Relaxed crystal structures

LaVOTe2 (C2/m), relaxed in r2SCAN:
{"group": "C2/m", "cell": {"a": 12.169, "b": 4.111, "c": 9.23, "beta": 92.27}, "sites": [["La", "4i", 0.2178, 0, 0.3317], ["V", "2a", 0, 0, 0], ["V", "2d", 0, 0.5, 0.5], ["O", "4i", 0.3373, 0, 0.5503], ["Te", "4i", 0.0562, 0, 0.703], ["Te", "4i", 0.357, 0, 0.9461]]}

V2O3(OH) (Pm), relaxed in r2SCAN:
{"group": "Pm", "cell": {"a": 4.815, "b": 2.873, "c": 4.488, "beta": 93.14}, "sites": [["V", "1a", 0, 0, 0], ["V", "1b", 0.5273, 0.5, 0.4675], ["O", "1a", 0.356, 0, 0.7312], ["O", "1a", 0.6929, 0, 0.2496], ["O", "1b", 0.1985, 0.5, 0.2151], ["O", "1b", 0.8359, 0.5, 0.7619], ["H", "1a", 0.483, 0, 0.9104]]}

CrVO3(OH) (Pm), relaxed in r2SCAN:
{"group": "Pm", "cell": {"a": 4.703, "b": 2.988, "c": 4.385, "beta": 93.54}, "sites": [["Cr", "1a", 0, 0, 0], ["V", "1b", 0.5224, 0.5, 0.4712], ["O", "1a", 0.3484, 0, 0.7367], ["O", "1a", 0.6834, 0, 0.2686], ["O", "1b", 0.1977, 0.5, 0.2255], ["O", "1b", 0.8219, 0.5, 0.7734], ["H", "1a", 0.4806, 0, 0.9198]]}

NbVO4 (Cmmm), relaxed in r2SCAN:
{"group": "Cmmm", "cell": {"a": 6.665, "b": 6.536, "c": 3.042}, "sites": [["V", "2a", 0, 0, 0], ["Nb", "2c", 0.5, 0, 0.5], ["O", "4g", 0.3059, 0, 0], ["O", "4j", 0, 0.198, 0.5]]}

SrLaV2O6 (Fm-3m), relaxed in r2SCAN:
{"group": "Fm-3m", "cell": {"a": 7.733}, "sites": [["La", "4a", 0, 0, 0], ["Sr", "4b", 0.5, 0.5, 0.5], ["V", "8c", 0.25, 0.25, 0.25], ["O", "24d", 0, 0.25, 0.25]]}

Sr2MnVO6 (Fm-3m), relaxed in r2SCAN:
{"group": "Fm-3m", "cell": {"a": 7.618}, "sites": [["Mn", "4a", 0, 0, 0], ["V", "4b", 0.5, 0.5, 0.5], ["Sr", "8c", 0.25, 0.25, 0.25], ["O", "24e", 0.2491, 0, 0]]}

V3O5(OH) (Cm), relaxed in r2SCAN:
{"group": "Cm", "cell": {"a": 4.881, "b": 8.36, "c": 4.39, "beta": 88.44}, "sites": [["V", "2a", 0, 0, 0], ["V", "4b", 0.5194, 0.1785, 0.5145], ["O", "2a", 0.3648, 0, 0.2424], ["O", "2a", 0.6742, 0, 0.758], ["O", "4b", 0.8562, 0.1641, 0.2683], ["O", "4b", 0.1822, 0.1618, 0.7476], ["H", "2a", 0.4891, 0, 0.0561]]}

V3O5(OH) (Cm), relaxed in HSE06:
{"group": "Cm", "cell": {"a": 5.002, "b": 8.318, "c": 4.401, "beta": 88.62}, "sites": [["V", "2a", 0, 0, 0], ["V", "4b", 0.5117, 0.1787, 0.5141], ["O", "2a", 0.3597, 0, 0.2426], ["O", "2a", 0.6446, 0, 0.7428], ["O", "4b", 0.845, 0.1731, 0.2787], ["O", "4b", 0.1746, 0.1666, 0.7458], ["H", "2a", 0.4764, 0, 0.0566]]}

V3O5(OH) (Cm), relaxed in r2SCAN:
{"group": "Cm", "cell": {"a": 13.956, "b": 2.948, "c": 4.668, "beta": 91.9}, "sites": [["V", "2a", 0, 0, 0], ["V", "2a", 0.6515, 0, 0.5194], ["V", "2a", 0.35, 0, 0.48], ["O", "2a", 0.0992, 0, 0.3123], ["O", "2a", 0.8991, 0, 0.7012], ["O", "2a", 0.5644, 0, 0.8077], ["O", "2a", 0.4337, 0, 0.1998], ["O", "2a", 0.2271, 0, 0.737], ["O", "2a", 0.768, 0, 0.3212], ["H", "2a", 0.2335, 0, 0.9443]]}

V3O5(OH) (Pmn21), relaxed in r2SCAN:
{"group": "Pmn2_1", "cell": {"a": 8.626, "b": 4.472, "c": 4.736}, "sites": [["V", "2a", 0, 0.234, 0], ["V", "4b", 0.32, 0.2416, 0.0326], ["O", "2a", 0, 0.5038, 0.3623], ["O", "4b", 0.3314, 0.5308, 0.3425], ["O", "2a", 0, 0.9641, 0.6933], ["O", "4b", 0.3323, 0.9765, 0.709], ["H", "2a", 0, 0.329, 0.4868]]}
